Relaxed structures: P63/mmc V2GaC(0001) on P-4m2 HgCdTe2(100) [zincblende (110)]

16 cells of V2GaC(0001) on 4 of HgCdTe2(100), with [14-50] along [011]; the film is strained by +4.2% and −1.3% in the plane and −1.1% along its normal. The learned potential PET-MAD placed the film on the substrate, for up to three pairs of terminations. DFT then relaxed up to 6 Å on each side of the interface, with the rest of the substrate held and the rest of the film rigid, and the same atoms of each slab alone.

The interface (32 C, 20 Cd, 32 Ga, 20 Hg, 40 Te and 64 V atoms), relaxed in r2SCAN+rVV10:
208
Lattice="4.6089 6.5552 0 -13.8267 6.5552 0 0 0 48" pbc="T T F"
Te 0.003 1.51 6.978
Te -9.214 8.066 6.978
Te -4.606 8.066 6.978
Te 0.003 8.066 6.978
Cd -2.302 2.846 7.799
Cd -11.519 9.401 7.799
Cd -6.91 9.401 7.799
Cd -2.302 9.401 7.799
Hg 0.003 0.12 9.401
Hg -9.215 6.675 9.401
Hg -4.606 6.675 9.401
Hg 0.003 6.675 9.401
Te -6.912 4.975 9.569
Te -2.304 4.975 9.569
Te 2.305 4.975 9.569
Te -6.912 11.53 9.569
Te 0 1.646 11.823
Cd -6.913 3.278 11.823
Cd -2.304 3.278 11.823
Cd 2.304 3.278 11.823
Te -9.218 8.201 11.823
Te -4.609 8.201 11.823
Te 0 8.201 11.823
Cd -6.913 9.833 11.823
Hg 0 0 14.128
Te -6.913 4.909 14.128
Te -2.304 4.909 14.128
Te 2.304 4.909 14.128
Hg -9.218 6.555 14.128
Hg -4.609 6.555 14.128
Hg 0 6.555 14.128
Te -6.913 11.464 14.128
Te 0 1.646 16.432
Cd -6.913 3.278 16.432
Cd -2.304 3.278 16.432
Cd 2.304 3.278 16.432
Te -9.218 8.201 16.432
Te -4.609 8.201 16.432
Te 0 8.201 16.432
Cd -6.913 9.833 16.432
Hg 0 0 18.737
Te -6.913 4.909 18.737
Te -2.304 4.909 18.737
Te 2.304 4.909 18.737
Hg -9.218 6.555 18.737
Hg -4.609 6.555 18.737
Hg 0 6.555 18.737
Te -6.913 11.464 18.737
Te 0 1.646 21.041
Cd -6.913 3.278 21.041
Cd -2.304 3.278 21.041
Cd 2.304 3.278 21.041
Te -9.218 8.201 21.041
Te -4.609 8.201 21.041
Te 0 8.201 21.041
Cd -6.913 9.833 21.041
Hg 0 0 23.346
Te -6.913 4.909 23.346
Te -2.304 4.909 23.346
Te 2.304 4.909 23.346
Hg -9.218 6.555 23.346
Hg -4.609 6.555 23.346
Hg 0 6.555 23.346
Te -6.913 11.464 23.346
Te 0.079 8.168 25.616
Te -9.073 8.371 25.573
Cd -11.551 9.692 25.555
Cd -2.242 9.761 25.587
Te -0.05 1.538 25.663
Cd -2.257 3.304 25.668
Te -4.609 8.232 25.674
Cd -6.769 10.071 25.81
Hg -0.001 0.321 28.215
Hg -8.569 7.685 28.249
Te -6.391 4.214 28.316
Te -2.076 4.494 28.315
Hg -5.278 7.388 28.284
Hg -0.615 7.583 28.263
Te -6.457 11.787 28.27
Te 1.82 3.873 28.355
V -0.097 4.21 30.376
V -4.985 5.409 30.406
V -2.031 6.262 30.422
V -11.861 8.722 30.444
V -8.139 12.353 30.444
V -0.975 1.311 30.529
V -2.895 3.336 30.514
V -7.876 4.579 30.477
V 2.844 5.063 30.468
V -9.866 6.633 30.455
V 0.815 7.081 30.531
V -7.01 7.513 30.486
V -4.074 8.334 30.524
V -1.216 9.092 30.461
V -9.002 9.49 30.475
V -6.112 10.304 30.473
C -3.716 6.635 31.447
C 0.313 2.565 31.453
C -4.586 3.775 31.47
C -1.708 4.604 31.523
C -9.52 4.991 31.513
C 1.171 5.403 31.488
C -6.613 5.815 31.458
C 4.075 6.246 31.548
C -11.51 7.032 31.466
C -8.647 7.869 31.535
C -5.733 8.672 31.538
C -2.834 9.533 31.53
C -10.642 9.929 31.485
C -7.748 10.72 31.5
C -2.575 1.718 31.582
C -0.822 7.457 31.551
V -4.213 2.147 32.625
V -1.301 2.969 32.617
V 1.544 3.764 32.581
V -6.217 4.19 32.598
V -3.366 5.013 32.58
V -11.139 5.408 32.607
V -0.465 5.79 32.598
V -8.246 6.218 32.591
V 2.425 6.627 32.637
V -5.349 7.014 32.581
V -13.123 7.465 32.587
V -2.479 7.86 32.594
V -10.282 8.268 32.589
V -7.38 9.081 32.608
V -4.505 9.912 32.619
V -9.398 11.137 32.592
Ga -0.947 1.294 34.684
Ga -2.969 3.356 34.678
Ga -0.086 4.16 34.683
Ga -7.87 4.576 34.681
Ga 2.785 4.954 34.682
Ga -4.985 5.384 34.68
Ga -2.115 6.2 34.673
Ga -9.889 6.616 34.676
Ga 0.766 7.02 34.682
Ga -7.004 7.419 34.676
Ga -4.13 8.239 34.676
Ga -11.911 8.667 34.675
Ga -1.261 9.078 34.683
Ga -9.031 9.479 34.677
Ga -6.149 10.302 34.683
Ga -8.171 12.359 34.679
V -4.206 2.134 36.744
V -1.325 2.953 36.744
V 1.555 3.772 36.744
V -6.222 4.182 36.744
V -3.342 5.001 36.744
V -11.119 5.411 36.744
V -0.461 5.821 36.744
V -8.238 6.23 36.744
V 2.42 6.64 36.744
V -5.358 7.05 36.744
V -13.135 7.46 36.744
V -2.477 7.869 36.744
V -10.255 8.279 36.744
V -7.374 9.098 36.744
V -4.494 9.918 36.744
V -9.391 11.147 36.744
C -2.569 1.73 37.828
C 0.312 2.549 37.828
C -4.585 3.778 37.828
C -1.704 4.597 37.828
C -9.482 5.007 37.828
C 1.176 5.417 37.828
C -6.601 5.827 37.828
C 4.057 6.236 37.828
C -3.721 6.646 37.828
C -11.498 7.056 37.828
C -0.84 7.465 37.828
C -8.618 7.875 37.828
C -5.737 8.694 37.828
C -2.857 9.514 37.828
C -10.634 9.924 37.828
C -7.754 10.743 37.828
V -0.929 1.326 38.908
V -2.945 3.374 38.908
V -0.065 4.194 38.908
V -7.842 4.603 38.908
V 2.816 5.013 38.908
V -4.962 5.423 38.908
V -2.081 6.242 38.908
V -9.858 6.652 38.908
V 0.8 7.061 38.908
V -6.978 7.471 38.908
V -4.097 8.29 38.908
V -11.875 8.7 38.908
V -1.217 9.11 38.908
V -8.994 9.52 38.908
V -6.114 10.339 38.908
V -8.13 12.387 38.908
Ga -4.182 2.153 40.971
Ga -1.301 2.972 40.971
Ga 1.579 3.792 40.971
Ga -6.198 4.201 40.971
Ga -3.317 5.021 40.971
Ga -11.095 5.43 40.971
Ga -0.437 5.84 40.971
Ga -8.214 6.25 40.971
Ga 2.444 6.66 40.971
Ga -5.334 7.069 40.971
Ga -13.111 7.479 40.971
Ga -2.453 7.889 40.971
Ga -10.231 8.298 40.971
Ga -7.35 9.118 40.971
Ga -4.47 9.937 40.971
Ga -9.367 11.166 40.971

The strained slab of P63/mmc V2GaC(0001) alone (32 C, 32 Ga and 64 V atoms), relaxed in r2SCAN+rVV10:
128
Lattice="4.6089 6.5552 0 -13.8267 6.5552 0 0 0 24" pbc="T T F"
V -0.928 1.319 6.758
V -2.945 3.368 6.758
V -0.064 4.187 6.758
V -7.841 4.597 6.758
V 2.817 5.006 6.758
V -4.961 5.416 6.758
V -2.08 6.236 6.758
V -9.858 6.645 6.758
V 0.8 7.055 6.758
V -6.977 7.465 6.758
V -4.097 8.284 6.758
V -11.874 8.694 6.758
V -1.216 9.104 6.758
V -8.994 9.513 6.758
V -6.113 10.333 6.758
V -8.13 12.381 6.758
C -2.575 1.718 7.762
C 0.306 2.537 7.762
C -4.591 3.767 7.762
C -1.71 4.586 7.762
C -9.488 4.996 7.762
C 1.17 5.405 7.762
C -6.607 5.815 7.762
C 4.051 6.225 7.762
C -3.727 6.634 7.762
C -11.504 7.044 7.762
C -0.846 7.454 7.762
C -8.624 7.863 7.762
C -5.743 8.683 7.762
C -2.863 9.502 7.762
C -10.64 9.912 7.762
C -7.76 10.731 7.762
V -4.216 2.123 8.881
V -1.335 2.942 8.881
V 1.545 3.761 8.881
V -6.232 4.171 8.881
V -3.352 4.991 8.881
V -11.129 5.4 8.881
V -0.471 5.81 8.881
V -8.249 6.22 8.881
V 2.409 6.629 8.881
V -5.368 7.039 8.881
V -13.146 7.449 8.881
V -2.488 7.858 8.881
V -10.265 8.268 8.881
V -7.384 9.088 8.881
V -4.504 9.907 8.881
V -9.401 11.136 8.881
Ga -0.963 1.28 10.958
Ga -2.979 3.329 10.958
Ga -0.099 4.148 10.958
Ga -7.876 4.558 10.958
Ga 2.782 4.968 10.958
Ga -4.996 5.378 10.958
Ga -2.115 6.197 10.958
Ga -9.893 6.607 10.958
Ga 0.765 7.016 10.958
Ga -7.012 7.426 10.958
Ga -4.132 8.245 10.958
Ga -11.909 8.655 10.958
Ga -1.251 9.065 10.958
Ga -9.029 9.475 10.958
Ga -6.148 10.294 10.958
Ga -8.165 12.342 10.958
V -4.211 2.124 13.02
V -1.33 2.943 13.02
V 1.55 3.762 13.02
V -6.227 4.172 13.02
V -3.347 4.991 13.02
V -11.124 5.401 13.02
V -0.466 5.811 13.02
V -8.244 6.221 13.02
V 2.414 6.63 13.02
V -5.363 7.04 13.02
V -13.141 7.45 13.02
V -2.483 7.859 13.02
V -10.26 8.269 13.02
V -7.38 9.088 13.02
V -4.499 9.908 13.02
V -9.396 11.137 13.02
C -2.574 1.72 14.103
C 0.307 2.539 14.103
C -4.59 3.768 14.103
C -1.71 4.587 14.103
C -9.487 4.997 14.103
C 1.171 5.407 14.103
C -6.607 5.817 14.103
C 4.051 6.226 14.103
C -3.726 6.636 14.103
C -11.504 7.046 14.103
C -0.846 7.455 14.103
C -8.623 7.865 14.103
C -5.743 8.684 14.103
C -2.862 9.504 14.103
C -10.64 9.914 14.103
C -7.759 10.733 14.103
V -0.934 1.316 15.183
V -2.95 3.364 15.183
V -0.07 4.184 15.183
V -7.847 4.593 15.183
V 2.811 5.003 15.183
V -4.967 5.413 15.183
V -2.086 6.232 15.183
V -9.864 6.642 15.183
V 0.794 7.051 15.183
V -6.983 7.461 15.183
V -4.103 8.281 15.183
V -11.88 8.69 15.183
V -1.222 9.1 15.183
V -9 9.51 15.183
V -6.119 10.329 15.183
V -8.135 12.378 15.183
Ga -4.187 2.143 17.246
Ga -1.306 2.962 17.246
Ga 1.574 3.782 17.246
Ga -6.203 4.191 17.246
Ga -3.323 5.011 17.246
Ga -11.1 5.421 17.246
Ga -0.442 5.83 17.246
Ga -8.22 6.24 17.246
Ga 2.438 6.65 17.246
Ga -5.339 7.059 17.246
Ga -13.117 7.469 17.246
Ga -2.459 7.879 17.246
Ga -10.236 8.289 17.246
Ga -7.356 9.108 17.246
Ga -4.475 9.927 17.246
Ga -9.372 11.156 17.246

The interface (32 C, 20 Cd, 32 Ga, 20 Hg, 40 Te and 64 V atoms), relaxed in r2SCAN+rVV10:
208
Lattice="4.6089 6.5552 0 -13.8267 6.5552 0 0 0 48" pbc="T T F"
Te -6.916 4.779 6.985
Te -2.307 4.779 6.985
Te 2.302 4.779 6.985
Te -6.916 11.334 6.985
Hg -9.219 6.106 7.784
Hg -4.61 6.105 7.784
Hg -0.001 6.105 7.784
Hg -9.219 12.661 7.784
Cd -6.911 3.359 9.426
Cd -2.302 3.359 9.426
Cd 2.307 3.359 9.426
Cd -6.911 9.914 9.426
Te 0.002 1.704 9.528
Te -9.216 8.259 9.528
Te -4.607 8.259 9.528
Te 0.002 8.259 9.528
Hg 0 0 11.808
Te -6.913 4.909 11.808
Te -2.304 4.909 11.808
Te 2.304 4.909 11.808
Hg -9.218 6.555 11.808
Hg -4.609 6.555 11.808
Hg 0 6.555 11.808
Te -6.913 11.464 11.808
Te 0 1.646 14.112
Cd -6.913 3.278 14.112
Cd -2.304 3.278 14.112
Cd 2.304 3.278 14.112
Te -9.218 8.201 14.112
Te -4.609 8.201 14.112
Te 0 8.201 14.112
Cd -6.913 9.833 14.112
Hg 0 0 16.417
Te -6.913 4.909 16.417
Te -2.304 4.909 16.417
Te 2.304 4.909 16.417
Hg -9.218 6.555 16.417
Hg -4.609 6.555 16.417
Hg 0 6.555 16.417
Te -6.913 11.464 16.417
Te 0 1.646 18.721
Cd -6.913 3.278 18.721
Cd -2.304 3.278 18.721
Cd 2.304 3.278 18.721
Te -9.218 8.201 18.721
Te -4.609 8.201 18.721
Te 0 8.201 18.721
Cd -6.913 9.833 18.721
Hg 0 0 21.026
Te -6.913 4.909 21.026
Te -2.304 4.909 21.026
Te 2.304 4.909 21.026
Hg -9.218 6.555 21.026
Hg -4.609 6.555 21.026
Hg 0 6.555 21.026
Te -6.913 11.464 21.026
Te 0 1.646 23.33
Cd -6.913 3.278 23.33
Cd -2.304 3.278 23.33
Cd 2.304 3.278 23.33
Te -9.218 8.201 23.33
Te -4.609 8.201 23.33
Te 0 8.201 23.33
Cd -6.913 9.833 23.33
Hg -4.768 6.305 25.435
Hg 0.167 6.337 25.378
Hg -8.926 12.919 25.401
Te -2.257 4.951 25.625
Te 2.47 4.844 25.691
Hg -9.114 6.674 25.74
Te -6.704 11.272 25.689
Te -7.055 4.66 25.757
Cd -1.597 4.073 28.207
Cd 1.42 4.162 28.201
Cd -2.55 9.622 28.17
Cd -7.63 10.552 28.225
Te -13.339 7.191 28.319
Te -9.726 8.021 28.307
Te 0.535 8.462 28.311
Te -5.156 6.991 28.354
V -11.763 8.516 30.313
V -4.839 5.278 30.435
V -6.888 7.327 30.428
V -3.955 8.189 30.436
V -0.863 1.145 30.469
V -2.864 3.207 30.48
V 0.011 4.072 30.467
V -7.755 4.451 30.524
V 2.932 4.899 30.499
V -1.964 6.053 30.472
V -9.695 6.475 30.471
V 0.912 6.869 30.452
V -1.126 8.94 30.456
V -8.855 9.377 30.457
V -5.993 10.206 30.508
V -8.032 12.198 30.451
C 0.414 2.381 31.429
C -11.384 6.903 31.434
C -10.527 9.768 31.45
C -2.501 1.557 31.514
C -4.492 3.603 31.492
C -1.623 4.439 31.532
C -9.372 4.845 31.549
C 1.29 5.233 31.528
C -6.478 5.692 31.468
C 4.179 6.097 31.518
C -3.615 6.495 31.462
C -0.727 7.292 31.486
C -8.524 7.723 31.512
C -5.628 8.527 31.474
C -7.629 10.584 31.546
C -2.739 9.371 31.551
V -4.121 1.965 32.606
V -1.224 2.79 32.588
V 1.666 3.567 32.556
V -6.106 4.04 32.591
V -3.256 4.846 32.594
V -11.008 5.272 32.597
V -0.357 5.649 32.601
V -8.118 6.09 32.605
V 2.515 6.475 32.612
V -5.249 6.893 32.576
V -13.015 7.322 32.569
V -2.381 7.704 32.586
V -10.181 8.134 32.568
V -7.268 8.924 32.593
V -4.388 9.744 32.615
V -9.277 11.001 32.599
Ga -0.84 1.137 34.665
Ga -2.864 3.18 34.669
Ga 0.017 3.984 34.663
Ga -7.763 4.412 34.675
Ga 2.886 4.8 34.663
Ga -4.886 5.238 34.672
Ga -2.006 6.046 34.668
Ga -9.782 6.475 34.665
Ga 0.872 6.864 34.676
Ga -6.886 7.281 34.674
Ga -4.02 8.08 34.673
Ga -11.799 8.506 34.666
Ga -1.151 8.922 34.671
Ga -8.922 9.317 34.664
Ga -6.044 10.15 34.673
Ga -8.057 12.208 34.669
V -4.098 1.978 36.734
V -1.218 2.797 36.734
V 1.663 3.617 36.734
V -6.115 4.027 36.734
V -3.234 4.846 36.734
V -11.011 5.256 36.734
V -0.354 5.665 36.734
V -8.131 6.075 36.734
V 2.527 6.485 36.734
V -5.25 6.894 36.734
V -13.028 7.304 36.734
V -2.37 7.714 36.734
V -10.147 8.124 36.734
V -7.267 8.943 36.734
V -4.386 9.762 36.734
V -9.283 10.992 36.734
C -2.461 1.574 37.817
C 0.419 2.394 37.817
C -4.478 3.623 37.817
C -1.597 4.442 37.817
C -9.375 4.852 37.817
C 1.283 5.261 37.817
C -6.494 5.671 37.817
C 4.164 6.081 37.817
C -3.614 6.491 37.817
C -11.391 6.9 37.817
C -0.733 7.31 37.817
C -8.51 7.72 37.817
C -5.63 8.539 37.817
C -2.749 9.358 37.817
C -10.527 9.768 37.817
C -7.646 10.588 37.817
V -0.821 1.17 38.897
V -2.838 3.219 38.897
V 0.043 4.038 38.897
V -7.735 4.448 38.897
V 2.923 4.858 38.897
V -4.854 5.267 38.897
V -1.973 6.087 38.897
V -9.751 6.496 38.897
V 0.907 6.906 38.897
V -6.87 7.316 38.897
V -3.99 8.135 38.897
V -11.767 8.545 38.897
V -1.109 8.955 38.897
V -8.887 9.364 38.897
V -6.006 10.184 38.897
V -8.023 12.232 38.897
Ga -4.074 1.998 40.96
Ga -1.194 2.817 40.96
Ga 1.687 3.636 40.96
Ga -6.091 4.046 40.96
Ga -3.21 4.865 40.96
Ga -10.988 5.275 40.96
Ga -0.33 5.685 40.96
Ga -8.107 6.095 40.96
Ga 2.551 6.504 40.96
Ga -5.226 6.914 40.96
Ga -13.004 7.324 40.96
Ga -2.346 7.733 40.96
Ga -10.123 8.143 40.96
Ga -7.243 8.962 40.96
Ga -4.362 9.782 40.96
Ga -9.259 11.011 40.96
